Relaxed structures from a DFT study of Cu at the coincidence interface of Mo(110) with N-terminated TiN(111)

They can include metastable forms and reference structures, such as a clean host or a free molecule. Learned potentials proposed many of the starting structures, and made any amorphous part.

A periodic cell (CuMo82N52Ti39), relaxed in r2SCAN with the first 40 atoms held:
174
Lattice="7.2762 2.5725 0 -1.819 12.8626 0 -0.2757 -3.5504 21.373" pbc="T T T"
Ti 0.015 -1.74 17.378
Ti 2.944 -1.738 17.407
Ti 1.447 0.794 17.412
Ti 4.363 0.821 17.388
Ti 2.827 3.326 17.446
Ti 5.783 3.336 17.439
Ti 4.052 11.103 17.44
Ti -0.108 3.313 17.484
Ti 4.223 5.902 17.507
Ti -0.28 8.522 17.497
Ti 1.272 5.947 17.57
Ti 2.655 8.497 17.606
Ti 5.615 8.504 17.551
N -0.018 -0.075 18.58
N 2.939 -0.001 18.638
N 1.364 2.379 18.619
N 4.292 2.438 18.578
N 1.493 -2.5 18.743
N 5.896 0.07 18.739
N 2.763 4.922 18.721
N 5.657 4.893 18.734
N -0.099 4.889 18.769
N 4.308 7.502 18.804
N 2.532 10.395 18.79
N 5.403 10.395 18.83
N 1.118 7.726 18.938
Mo 1.327 3.854 20.045
Mo 0.167 -1.526 20.117
Mo 2.932 -1.48 20.129
Mo 4.039 3.883 20.07
Mo 5.771 6.43 20.092
Mo 2.882 6.502 20.074
Mo -0.609 1.146 20.228
Mo 2.06 1.147 20.243
Mo 4.737 1.131 20.185
Mo -0.511 8.806 20.2
Mo 3.935 11.397 20.162
Mo 0.17 6.25 20.304
Mo 4.79 8.903 20.287
Mo 2.164 9.014 20.381
Mo 1.473 3.442 1.011
Mo 4.184 3.446 1.034
Mo 6.003 6.036 0.967
Mo 0.534 6.058 1.003
Mo 3.254 6.058 0.971
Mo 2.374 8.619 1.018
Mo 5.084 8.641 1.018
Mo 2.345 0.891 1.079
Mo 6.909 3.442 1.051
Mo -0.374 8.594 1.102
Mo -1.284 11.186 1.123
Mo 1.449 11.168 1.133
Mo 4.181 11.162 1.113
Mo 3.272 13.773 1.149
Mo 0.515 2.182 3.277
Mo 3.244 2.173 3.304
Mo 5.971 2.181 3.301
Mo -0.355 4.753 3.254
Mo 2.361 4.755 3.252
Mo 5.072 4.752 3.268
Mo 1.472 7.323 3.292
Mo 4.203 7.325 3.26
Mo 0.553 9.882 3.323
Mo 3.281 9.88 3.304
Mo 6.021 9.884 3.295
Mo -0.389 12.463 3.308
Mo 2.343 12.463 3.333
Mo 5.086 12.454 3.333
Mo 2.339 0.881 5.517
Mo 1.45 3.471 5.483
Mo 4.175 3.471 5.484
Mo 6.895 3.458 5.505
Mo 0.559 6.037 5.498
Mo 3.285 6.039 5.5
Mo 6.006 6.042 5.497
Mo 2.375 8.603 5.512
Mo 5.108 8.61 5.505
Mo -1.288 11.169 5.496
Mo 1.434 11.162 5.533
Mo 4.164 11.153 5.509
Mo 3.273 13.714 5.544
Mo -0.386 8.61 5.553
Mo 1.308 -0.512 7.74
Mo 5.89 2.135 7.718
Mo 0.554 2.187 7.73
Mo 3.224 2.151 7.695
Mo -0.287 4.793 7.706
Mo 2.433 4.795 7.713
Mo 5.139 4.785 7.735
Mo 1.536 7.349 7.744
Mo 4.255 7.366 7.724
Cu 5.039 12.415 7.699
Mo -1.193 7.309 7.775
Mo 0.54 9.847 7.776
Mo 3.333 9.928 7.767
Mo 2.254 12.434 7.763
Mo 1.591 0.761 10.044
Mo 2.681 8.446 10.035
Mo 5.562 8.446 10.038
Mo -0.211 8.469 10.046
Mo -1.62 11.052 10.015
Mo 1.311 11.059 10.024
Mo 4.168 11.053 10.027
Mo 4.537 0.796 10.053
Mo -0.165 3.318 10.058
Mo 2.814 3.304 10.055
Mo 5.857 3.29 10.072
Mo 1.223 5.872 10.052
Mo 4.163 5.884 10.055
N 0.079 -0.067 11.277
N 3.029 -0.062 11.292
N 1.354 2.53 11.308
N 4.34 2.554 11.296
N -0.219 5.067 11.344
N 2.725 5.077 11.339
N 5.669 5.096 11.327
N 1.231 7.613 11.337
N 4.14 7.618 11.346
N -0.199 10.211 11.302
N 2.715 10.183 11.328
N 5.604 10.177 11.327
N 4.146 12.793 11.293
Ti 1.505 -0.923 12.508
Ti 2.888 1.679 12.528
Ti 5.841 1.666 12.518
Ti -1.709 9.342 12.548
Ti 2.639 11.928 12.534
Ti -0.064 1.669 12.55
Ti 1.312 4.23 12.584
Ti 4.256 4.246 12.57
Ti -0.202 6.77 12.613
Ti 2.722 6.786 12.61
Ti 5.653 6.789 12.602
Ti 1.22 9.347 12.594
Ti 4.148 9.35 12.59
N 0.061 -1.794 13.727
N 1.453 0.784 13.721
N 4.395 0.787 13.714
N 5.776 3.358 13.73
N 1.18 11.066 13.747
N -0.124 3.362 13.779
N 2.822 3.362 13.758
N 1.27 5.932 13.809
N 4.207 5.936 13.801
N -0.238 8.488 13.789
N 2.688 8.49 13.809
N 5.614 8.497 13.812
N 4.109 11.06 13.772
Ti 0.004 -0.076 14.976
Ti 2.947 -0.087 14.982
Ti 5.878 -0.09 14.998
Ti 1.377 2.482 14.981
Ti 4.333 2.496 14.98
Ti 2.759 5.053 15.028
Ti 5.708 5.051 15
Ti -0.283 10.201 15.019
Ti -0.175 5.053 15.068
Ti 1.237 7.629 15.096
Ti 4.165 7.631 15.089
Ti 2.656 10.194 15.052
Ti 5.591 10.204 15.066
N 1.482 -0.924 16.183
N 4.419 -0.925 16.212
N -0.067 1.633 16.208
N 2.878 1.64 16.18
N 5.821 1.647 16.174
N 4.266 4.205 16.237
N -1.741 9.358 16.247
N 1.318 4.205 16.281
N -0.211 6.771 16.338
N 2.721 6.773 16.34
N 5.66 6.77 16.305
N 1.203 9.348 16.3
N 4.126 9.343 16.335

A periodic cell (CuMo82N52Ti39), relaxed in r2SCAN with the first 40 atoms held:
174
Lattice="7.2762 2.5725 0 -1.819 12.8626 0 -0.2757 -3.5504 21.373" pbc="T T T"
Ti 0.015 -1.74 17.378
Ti 2.944 -1.738 17.407
Ti 1.447 0.794 17.412
Ti 4.363 0.821 17.388
Ti 2.827 3.326 17.446
Ti 5.783 3.336 17.439
Ti 4.052 11.103 17.44
Ti -0.108 3.313 17.484
Ti 4.223 5.902 17.507
Ti -0.28 8.522 17.497
Ti 1.272 5.947 17.57
Ti 2.655 8.497 17.606
Ti 5.615 8.504 17.551
N -0.018 -0.075 18.58
N 2.939 -0.001 18.638
N 1.364 2.379 18.619
N 4.292 2.438 18.578
N 1.493 -2.5 18.743
N 5.896 0.07 18.739
N 2.763 4.922 18.721
N 5.657 4.893 18.734
N -0.099 4.889 18.769
N 4.308 7.502 18.804
N 2.532 10.395 18.79
N 5.403 10.395 18.83
N 1.118 7.726 18.938
Mo 1.327 3.854 20.045
Mo 0.167 -1.526 20.117
Mo 2.932 -1.48 20.129
Mo 4.039 3.883 20.07
Mo 5.771 6.43 20.092
Mo 2.882 6.502 20.074
Mo -0.609 1.146 20.228
Mo 2.06 1.147 20.243
Mo 4.737 1.131 20.185
Mo -0.511 8.806 20.2
Mo 3.935 11.397 20.162
Mo 0.17 6.25 20.304
Mo 4.79 8.903 20.287
Mo 2.164 9.014 20.381
Mo 1.467 3.442 1.008
Mo 4.181 3.446 1.034
Mo 6.905 3.442 1.048
Mo 5.999 6.037 0.968
Mo 0.531 6.059 1.005
Mo 3.253 6.057 0.969
Mo 2.37 8.621 1.02
Mo 5.08 8.639 1.015
Mo 2.34 0.889 1.079
Mo -0.379 8.594 1.101
Mo -1.287 11.186 1.12
Mo 1.447 11.167 1.127
Mo 4.178 11.16 1.11
Mo 3.268 13.773 1.148
Mo 0.508 2.184 3.276
Mo 3.232 2.182 3.293
Mo 5.97 2.183 3.302
Mo -0.364 4.751 3.253
Mo 2.354 4.753 3.252
Mo 5.065 4.753 3.267
Mo 1.47 7.315 3.279
Mo 4.193 7.319 3.257
Mo 0.537 9.88 3.324
Mo 3.274 9.882 3.308
Mo 6.01 9.882 3.296
Mo -0.393 12.461 3.31
Mo 2.339 12.463 3.321
Mo 5.075 12.458 3.334
Mo 2.337 0.884 5.509
Mo 1.441 3.472 5.488
Mo 4.167 3.472 5.484
Mo 6.892 3.461 5.5
Mo 0.548 6.028 5.497
Mo 3.269 6.039 5.507
Mo 5.998 6.038 5.501
Mo -0.386 8.595 5.519
Mo 2.357 8.591 5.511
Mo 5.088 8.6 5.499
Mo -1.31 11.161 5.517
Mo 1.424 11.158 5.523
Mo 4.157 11.166 5.525
Mo 3.242 13.732 5.514
Mo 1.361 -0.449 7.738
Mo 5.929 2.143 7.711
Mo 0.553 2.195 7.734
Mo 3.236 2.166 7.702
Mo -0.312 4.793 7.721
Mo 2.421 4.794 7.725
Mo 5.133 4.782 7.736
Mo -1.273 7.287 7.724
Mo 4.221 7.344 7.729
Mo 2.279 12.417 7.75
Mo 1.48 7.339 7.75
Mo 0.512 9.87 7.755
Mo 3.263 9.862 7.776
Mo 5.01 12.418 7.782
Cu -0.182 8.398 9.734
Mo 4.56 0.759 10.042
Mo 1.311 11.044 10.019
Mo 1.591 0.756 10.061
Mo -0.156 3.311 10.062
Mo 2.833 3.308 10.063
Mo 5.864 3.301 10.068
Mo 1.241 5.878 10.076
Mo 4.178 5.891 10.064
Mo 2.659 8.435 10.064
Mo 5.546 8.448 10.061
Mo -1.58 11.05 10.056
Mo 4.201 11.029 10.052
N 3.045 -0.062 11.295
N 0.074 -0.039 11.292
N 1.364 2.538 11.314
N 4.36 2.538 11.292
N -0.217 5.061 11.344
N 2.741 5.069 11.347
N 5.68 5.096 11.336
N 2.696 10.177 11.334
N 4.158 12.776 11.298
N 1.251 7.597 11.405
N 4.148 7.61 11.363
N -0.197 10.245 11.382
N 5.586 10.166 11.392
Ti 1.518 -0.903 12.516
Ti 2.901 1.682 12.537
Ti 5.854 1.658 12.519
Ti -0.209 6.809 12.544
Ti -1.698 9.324 12.533
Ti 1.18 9.342 12.534
Ti 2.642 11.928 12.545
Ti -0.058 1.684 12.56
Ti 1.313 4.235 12.592
Ti 4.263 4.246 12.575
Ti 2.729 6.782 12.601
Ti 5.658 6.793 12.618
Ti 4.129 9.337 12.598
N 0.069 -1.794 13.729
N 1.459 0.803 13.737
N 4.402 0.784 13.72
N 5.782 3.356 13.734
N -0.117 3.368 13.789
N 2.827 3.367 13.759
N 1.272 5.933 13.808
N 4.222 5.928 13.818
N -0.238 8.483 13.799
N 2.675 8.476 13.822
N 5.611 8.5 13.812
N 1.182 11.065 13.756
N 4.109 11.052 13.773
Ti 0.009 -0.073 14.98
Ti 2.95 -0.083 14.986
Ti 5.88 -0.093 14.996
Ti 1.383 2.489 14.987
Ti 4.338 2.493 14.98
Ti 2.773 5.047 15.037
Ti 5.718 5.05 15.01
Ti -0.282 10.205 15.024
Ti 2.653 10.188 15.05
Ti -0.173 5.055 15.066
Ti 1.244 7.622 15.104
Ti 4.165 7.62 15.101
Ti 5.587 10.195 15.074
N 1.485 -0.924 16.184
N 4.418 -0.926 16.213
N -0.061 1.633 16.213
N 2.882 1.643 16.184
N 5.824 1.645 16.176
N 4.273 4.202 16.241
N -1.739 9.356 16.247
N 1.32 4.21 16.286
N -0.212 6.77 16.34
N 2.721 6.77 16.343
N 5.664 6.77 16.309
N 1.201 9.347 16.301
N 4.122 9.339 16.335

A slab (CuMo82N52Ti39), relaxed in r2SCAN with the first 40 atoms held:
174
Lattice="7.2762 2.5725 0 -1.819 12.8626 0 0 0 32.88" pbc="T T F"
Ti 1.447 0.794 12.41
Ti 2.827 3.326 12.444
Ti 5.783 3.336 12.438
Ti 1.125 11.125 12.406
Ti 4.052 11.103 12.439
Ti 2.544 13.684 12.387
Ti 5.472 13.695 12.376
Ti -0.108 3.313 12.483
Ti 4.223 5.902 12.506
Ti -0.28 8.522 12.495
Ti 5.615 8.504 12.55
Ti 1.272 5.947 12.568
Ti 2.655 8.497 12.605
N 1.364 2.379 13.618
N 4.292 2.438 13.577
N 1.12 12.862 13.637
N 5.439 15.36 13.578
N 2.763 4.922 13.72
N 5.657 4.893 13.733
N -0.326 10.363 13.742
N 4.077 12.933 13.737
N -0.099 4.889 13.768
N 4.308 7.502 13.803
N 2.532 10.395 13.789
N 5.403 10.395 13.829
N 1.118 7.726 13.937
Mo 1.327 3.854 15.044
Mo 4.039 3.883 15.068
Mo 5.771 6.43 15.09
Mo 2.882 6.502 15.072
Mo 1.113 11.383 15.127
Mo 5.624 13.909 15.115
Mo 2.06 1.147 15.241
Mo 6.667 3.719 15.226
Mo -0.511 8.806 15.199
Mo 3.935 11.397 15.161
Mo 2.918 13.994 15.183
Mo 0.17 6.25 15.302
Mo 4.79 8.903 15.285
Mo 2.164 9.014 15.379
N 1.363 2.516 6.519
N 4.303 2.508 6.507
N 5.699 5.094 6.538
N -0.302 10.194 6.533
N 1.09 12.778 6.503
N 4.033 12.771 6.515
N 5.425 15.36 6.5
N -0.176 5.085 6.577
N 2.761 5.092 6.558
N 1.231 7.635 6.587
N 4.165 7.645 6.587
N 2.636 10.193 6.556
N 5.572 10.198 6.574
Ti -0.104 1.63 7.283
Ti 2.834 1.625 7.273
Ti 1.299 4.21 7.331
Ti 4.235 4.208 7.304
Ti -0.384 11.911 7.28
Ti 2.557 11.912 7.297
Ti 5.499 11.915 7.321
Ti 3.953 14.485 7.273
Ti -0.234 6.782 7.384
Ti 2.703 6.784 7.378
Ti 5.639 6.787 7.359
Ti 1.163 9.346 7.35
Ti 4.104 9.35 7.372
N 1.432 0.797 8.808
N 2.82 3.378 8.849
N 5.766 3.375 8.823
N 1.159 11.055 8.845
N 2.554 13.647 8.806
N 5.497 13.635 8.82
N -0.117 3.372 8.877
N 1.287 5.933 8.917
N 4.218 5.938 8.901
N -0.246 8.485 8.899
N 2.691 8.492 8.92
N 5.625 8.498 8.921
N 4.093 11.053 8.874
Ti 1.373 2.464 9.946
Ti 5.439 15.339 9.95
Ti 4.321 2.474 9.951
Ti 5.705 5.048 9.968
Ti 2.761 5.055 10.001
Ti -0.303 10.201 9.984
Ti 2.642 10.196 10.017
Ti 5.591 10.205 10.05
Ti 1.105 12.769 9.954
Ti 4.034 12.773 9.964
Ti -0.167 5.066 10.059
Ti 1.248 7.635 10.095
Ti 4.177 7.643 10.088
N -0.066 1.634 11.197
N 2.874 1.64 11.173
N 4.272 4.204 11.227
N -0.345 11.934 11.176
N 2.589 11.936 11.207
N 5.526 11.935 11.243
N 3.993 14.505 11.169
N 1.329 4.204 11.272
N -0.211 6.778 11.333
N 2.729 6.773 11.337
N 5.67 6.769 11.3
N 1.194 9.359 11.294
N 4.12 9.353 11.329
Mo 2.983 2.507 17.339
Mo 5.73 2.487 17.342
Mo 0.26 2.51 17.376
Mo 2.1 5.074 17.388
Mo 4.809 5.09 17.382
Mo -0.623 12.756 17.376
Mo 2.094 12.762 17.409
Mo 4.812 12.763 17.418
Mo -0.646 5.049 17.47
Mo 1.177 7.624 17.494
Mo 3.91 7.617 17.484
Mo 0.25 10.21 17.451
Mo 2.996 10.229 17.516
Mo 5.719 10.217 17.495
Mo 2.085 1.207 19.625
Mo 1.202 3.771 19.638
Mo 3.926 3.771 19.626
Mo 6.644 3.775 19.62
Mo 2.978 14.071 19.647
Mo 0.275 6.338 19.682
Mo 3.011 6.339 19.659
Mo 5.741 6.336 19.654
Mo -0.664 8.918 19.672
Mo 2.07 8.92 19.691
Mo 4.81 8.915 19.695
Mo -1.578 11.498 19.661
Mo 1.147 11.499 19.666
Mo 3.882 11.503 19.683
Mo 0.263 2.483 21.857
Mo 2.99 2.486 21.878
Mo 5.713 2.472 21.898
Mo 2.093 5.043 21.881
Mo 4.815 5.05 21.867
Mo -0.642 5.056 21.878
Mo 1.175 7.635 21.894
Mo 3.906 7.629 21.888
Mo 0.26 10.222 21.9
Mo 2.992 10.213 21.883
Mo 5.723 10.218 21.901
Mo -0.649 12.792 21.865
Mo 2.082 12.809 21.888
Mo 4.816 12.793 21.889
Mo 2.118 1.207 24.096
Mo 1.176 3.782 24.092
Mo 3.935 3.757 24.134
Mo 6.636 3.796 24.06
Mo 0.274 6.347 24.124
Mo 3.001 6.343 24.124
Mo 5.735 6.352 24.14
Mo -0.681 8.919 24.134
Mo 4.811 8.914 24.136
Mo 1.155 11.497 24.071
Mo 3.848 11.497 24.092
Mo 2.079 8.922 24.151
Mo -1.57 11.573 24.174
Mo 3.011 14.04 24.176
Mo 0.294 2.401 26.212
Mo 2.975 2.592 26.181
Mo 2.098 5.046 26.23
Mo 4.867 5.06 26.201
Mo 3.876 7.652 26.249
Mo 5.729 10.118 26.221
Mo 0.225 10.22 26.205
Mo 2.961 10.214 26.185
Cu 4.784 12.641 26.174
Mo -0.628 5.042 26.259
Mo 1.174 7.626 26.251
Mo 0.393 12.738 26.418
Mo 5.272 15.3 26.431

A slab (CuMo82N52Ti39), relaxed in r2SCAN with the first 40 atoms held:
174
Lattice="7.2762 2.5725 0 -1.819 12.8626 0 0 0 32.88" pbc="T T F"
Ti 1.447 0.794 12.41
Ti 2.827 3.326 12.444
Ti 5.783 3.336 12.438
Ti 1.125 11.125 12.406
Ti 4.052 11.103 12.439
Ti 2.544 13.684 12.387
Ti 5.472 13.695 12.376
Ti -0.108 3.313 12.483
Ti 4.223 5.902 12.506
Ti -0.28 8.522 12.495
Ti 5.615 8.504 12.55
Ti 1.272 5.947 12.568
Ti 2.655 8.497 12.605
N 1.364 2.379 13.618
N 4.292 2.438 13.577
N 1.12 12.862 13.637
N 5.439 15.36 13.578
N 2.763 4.922 13.72
N 5.657 4.893 13.733
N -0.326 10.363 13.742
N 4.077 12.933 13.737
N -0.099 4.889 13.768
N 4.308 7.502 13.803
N 2.532 10.395 13.789
N 5.403 10.395 13.829
N 1.118 7.726 13.937
Mo 1.327 3.854 15.044
Mo 4.039 3.883 15.068
Mo 5.771 6.43 15.09
Mo 2.882 6.502 15.072
Mo 1.113 11.383 15.127
Mo 5.624 13.909 15.115
Mo 2.06 1.147 15.241
Mo 6.667 3.719 15.226
Mo -0.511 8.806 15.199
Mo 3.935 11.397 15.161
Mo 2.918 13.994 15.183
Mo 0.17 6.25 15.302
Mo 4.79 8.903 15.285
Mo 2.164 9.014 15.379
N 1.363 2.516 6.519
N 4.303 2.508 6.507
N 5.698 5.094 6.538
N -0.303 10.194 6.533
N 1.09 12.778 6.503
N 4.032 12.771 6.515
N 5.425 15.36 6.5
N -0.176 5.085 6.577
N 2.76 5.092 6.558
N 1.23 7.635 6.587
N 4.164 7.645 6.587
N 2.635 10.193 6.555
N 5.572 10.198 6.574
Ti -0.105 1.63 7.282
Ti 2.834 1.625 7.273
Ti 1.299 4.21 7.33
Ti 4.235 4.208 7.303
Ti -0.384 11.911 7.28
Ti 2.557 11.912 7.297
Ti 5.498 11.915 7.321
Ti 3.952 14.485 7.273
Ti -0.235 6.781 7.385
Ti 2.702 6.784 7.379
Ti 5.639 6.787 7.36
Ti 1.163 9.346 7.35
Ti 4.104 9.349 7.372
N 1.431 0.797 8.807
N 2.819 3.378 8.849
N 5.766 3.376 8.823
N 1.159 11.055 8.845
N 2.554 13.647 8.806
N 5.496 13.635 8.82
N -0.117 3.372 8.877
N 1.287 5.933 8.917
N 4.218 5.938 8.901
N -0.246 8.486 8.899
N 2.691 8.491 8.92
N 5.625 8.498 8.921
N 4.092 11.053 8.874
Ti 1.372 2.464 9.946
Ti 5.44 15.339 9.95
Ti 4.32 2.473 9.95
Ti 5.704 5.047 9.967
Ti 2.76 5.055 10.002
Ti -0.303 10.2 9.985
Ti 2.643 10.196 10.017
Ti 1.105 12.768 9.954
Ti 4.034 12.774 9.964
Ti -0.168 5.066 10.059
Ti 1.248 7.634 10.095
Ti 4.176 7.643 10.089
Ti 5.59 10.204 10.05
N -0.066 1.633 11.197
N 2.874 1.64 11.173
N 4.272 4.204 11.226
N -0.345 11.934 11.176
N 2.589 11.936 11.207
N 5.526 11.936 11.243
N 3.993 14.505 11.169
N 1.328 4.203 11.272
N -0.211 6.778 11.333
N 2.728 6.773 11.337
N 5.67 6.769 11.3
N 1.194 9.359 11.295
N 4.12 9.353 11.33
Mo 2.982 2.51 17.341
Mo 5.73 2.489 17.341
Mo 0.258 2.511 17.377
Mo 2.099 5.076 17.385
Mo 4.806 5.093 17.381
Mo -0.623 12.756 17.378
Mo 2.091 12.765 17.408
Mo 4.812 12.763 17.419
Mo -0.648 5.049 17.472
Mo 1.178 7.627 17.496
Mo 3.909 7.62 17.48
Mo 0.25 10.21 17.453
Mo 2.997 10.232 17.52
Mo 5.721 10.217 17.489
Mo 2.082 1.207 19.626
Mo 1.199 3.768 19.64
Mo 3.924 3.773 19.621
Mo 6.642 3.779 19.612
Mo 2.978 14.069 19.645
Mo 0.275 6.339 19.677
Mo 3.006 6.34 19.664
Mo 5.737 6.338 19.652
Mo -0.663 8.925 19.676
Mo 2.073 8.927 19.693
Mo 4.812 8.921 19.701
Mo -1.579 11.504 19.658
Mo 1.147 11.504 19.67
Mo 3.881 11.504 19.666
Mo 0.266 2.483 21.867
Mo 2.991 2.494 21.872
Mo 5.712 2.49 21.89
Mo -0.635 5.058 21.875
Mo 2.093 5.054 21.87
Mo 4.825 5.051 21.876
Mo 1.178 7.638 21.888
Mo 3.906 7.631 21.879
Mo 0.271 10.232 21.901
Mo 2.989 10.227 21.906
Mo 5.72 10.219 21.89
Mo -0.654 12.797 21.878
Mo 2.079 12.793 21.887
Mo 4.805 12.79 21.888
Mo 2.119 1.215 24.094
Mo 1.158 3.77 24.116
Mo 3.884 3.775 24.116
Mo 6.638 3.753 24.142
Mo 0.271 6.344 24.124
Mo 2.993 6.345 24.119
Mo 5.71 6.351 24.115
Mo -0.624 8.926 24.125
Mo 2.099 8.928 24.13
Mo 4.827 8.926 24.114
Mo -1.556 11.484 24.095
Mo 2.985 14.069 24.136
Mo 1.146 11.527 24.165
Mo 3.878 11.528 24.151
Mo 2.962 2.519 26.189
Mo 5.678 2.547 26.183
Mo 0.242 2.552 26.22
Mo 2.118 5.032 26.243
Mo 4.828 5.088 26.242
Mo 1.147 7.612 26.248
Mo 0.266 10.124 26.193
Mo 3.03 10.139 26.214
Mo 5.698 10.19 26.232
Cu -0.695 12.792 26.166
Mo 4.902 12.846 26.171
Mo -0.648 5.08 26.259
Mo 3.886 7.64 26.254

A slab (CuMo83N52Ti39), relaxed in r2SCAN with the first 40 atoms held:
175
Lattice="7.2762 2.5725 0 -1.819 12.8626 0 0 0 32.88" pbc="T T F"
Ti 1.447 0.794 12.41
Ti 2.827 3.326 12.444
Ti 5.783 3.336 12.438
Ti 1.125 11.125 12.406
Ti 4.052 11.103 12.439
Ti 2.544 13.684 12.387
Ti 5.472 13.695 12.376
Ti -0.108 3.313 12.483
Ti 4.223 5.902 12.506
Ti -0.28 8.522 12.495
Ti 5.615 8.504 12.55
Ti 1.272 5.947 12.568
Ti 2.655 8.497 12.605
N 1.364 2.379 13.618
N 4.292 2.438 13.577
N 1.12 12.862 13.637
N 5.439 15.36 13.578
N 2.763 4.922 13.72
N 5.657 4.893 13.733
N -0.326 10.363 13.742
N 4.077 12.933 13.737
N -0.099 4.889 13.768
N 4.308 7.502 13.803
N 2.532 10.395 13.789
N 5.403 10.395 13.829
N 1.118 7.726 13.937
Mo 1.327 3.854 15.044
Mo 4.039 3.883 15.068
Mo 5.771 6.43 15.09
Mo 2.882 6.502 15.072
Mo 1.113 11.383 15.127
Mo 5.624 13.909 15.115
Mo 2.06 1.147 15.241
Mo 6.667 3.719 15.226
Mo -0.511 8.806 15.199
Mo 3.935 11.397 15.161
Mo 2.918 13.994 15.183
Mo 0.17 6.25 15.302
Mo 4.79 8.903 15.285
Mo 2.164 9.014 15.379
Cu 4.209 5.966 5.524
N 1.362 2.523 6.517
N 4.303 2.516 6.52
N 2.768 5.093 6.514
N 5.689 5.108 6.491
N 4.173 7.636 6.543
N -0.301 10.196 6.533
N 1.091 12.78 6.503
N 4.035 12.773 6.514
N 5.423 15.369 6.499
N -0.173 5.083 6.592
N 1.241 7.632 6.598
N 2.64 10.192 6.552
N 5.574 10.195 6.571
Ti -0.107 1.633 7.284
Ti 2.828 1.615 7.29
Ti 1.314 4.208 7.343
Ti -0.385 11.914 7.289
Ti 2.559 11.914 7.306
Ti 5.499 11.917 7.331
Ti 3.961 14.478 7.291
Ti 4.242 4.161 7.376
Ti -0.24 6.794 7.406
Ti 2.67 6.809 7.447
Ti 5.683 6.811 7.443
Ti 1.161 9.36 7.364
Ti 4.103 9.352 7.372
N 1.429 0.802 8.795
N 2.819 3.385 8.837
N 5.762 3.384 8.808
N 1.158 11.053 8.835
N 2.552 13.647 8.799
N 5.493 13.638 8.809
N -0.119 3.375 8.863
N 1.295 5.936 8.909
N 4.22 5.94 8.906
N -0.246 8.485 8.889
N 2.697 8.487 8.905
N 5.627 8.495 8.907
N 4.092 11.05 8.863
Ti 1.372 2.472 9.958
Ti 4.321 2.477 9.966
Ti 2.765 5.064 10.029
Ti 5.706 5.057 9.996
Ti -0.307 10.203 9.99
Ti 2.642 10.195 10.024
Ti 1.104 12.771 9.958
Ti 4.032 12.773 9.969
Ti 5.438 15.348 9.955
Ti -0.16 5.074 10.079
Ti 1.246 7.638 10.108
Ti 4.178 7.643 10.108
Ti 5.588 10.205 10.058
N -0.064 1.633 11.198
N 2.873 1.639 11.174
N 4.273 4.203 11.232
N -0.346 11.935 11.175
N 2.588 11.935 11.206
N 5.525 11.936 11.242
N 3.994 14.504 11.169
N 1.329 4.203 11.276
N -0.213 6.782 11.336
N 2.729 6.776 11.342
N 5.673 6.772 11.305
N 1.193 9.361 11.295
N 4.118 9.356 11.332
Mo 2.983 2.507 17.338
Mo 5.73 2.49 17.34
Mo 0.26 2.513 17.375
Mo 2.101 5.075 17.388
Mo 4.809 5.092 17.383
Mo -0.622 12.757 17.374
Mo 2.096 12.764 17.407
Mo 4.817 12.763 17.417
Mo -0.643 5.049 17.468
Mo 1.178 7.624 17.494
Mo 3.91 7.62 17.484
Mo 0.256 10.209 17.453
Mo 3.002 10.23 17.519
Mo 5.721 10.217 17.492
Mo 2.087 1.209 19.626
Mo 1.204 3.774 19.637
Mo 3.926 3.777 19.625
Mo 6.645 3.78 19.618
Mo 2.981 14.073 19.646
Mo 0.278 6.34 19.682
Mo 3.012 6.343 19.663
Mo 5.743 6.339 19.655
Mo -0.656 8.919 19.677
Mo 2.082 8.923 19.694
Mo 4.82 8.914 19.696
Mo -1.576 11.504 19.652
Mo 1.149 11.502 19.662
Mo 3.886 11.505 19.678
Mo 0.265 2.488 21.861
Mo 2.988 2.492 21.876
Mo 5.714 2.486 21.882
Mo -0.632 5.059 21.89
Mo 2.097 5.05 21.887
Mo 4.818 5.059 21.865
Mo 1.186 7.633 21.895
Mo 3.914 7.632 21.897
Mo 0.271 10.222 21.883
Mo 3 10.212 21.887
Mo 5.728 10.221 21.902
Mo -0.648 12.792 21.865
Mo 2.09 12.808 21.881
Mo 4.82 12.795 21.886
Mo 2.11 1.192 24.102
Mo 1.198 3.782 24.11
Mo 3.944 3.768 24.126
Mo 6.646 3.795 24.051
Mo 0.275 6.35 24.138
Mo 3.009 6.351 24.139
Mo 5.751 6.351 24.149
Mo -0.655 8.921 24.115
Mo 4.814 8.92 24.143
Mo -1.572 11.529 24.121
Mo 1.165 11.49 24.061
Mo 3.871 11.516 24.133
Mo 2.998 14.074 24.146
Mo 2.071 8.925 24.155
Mo 0.363 2.439 26.229
Mo 3.072 2.577 26.187
Mo 2.119 5.069 26.234
Mo 4.883 5.057 26.211
Mo 2.935 10.222 26.214
Mo 5.701 10.206 26.235
Mo 0.174 10.259 26.235
Mo 4.748 12.688 26.2
Mo -0.626 5.054 26.259
Mo 1.176 7.647 26.258
Mo 3.915 7.636 26.257
Mo 0.601 12.76 26.401
Mo 5.367 15.382 26.406
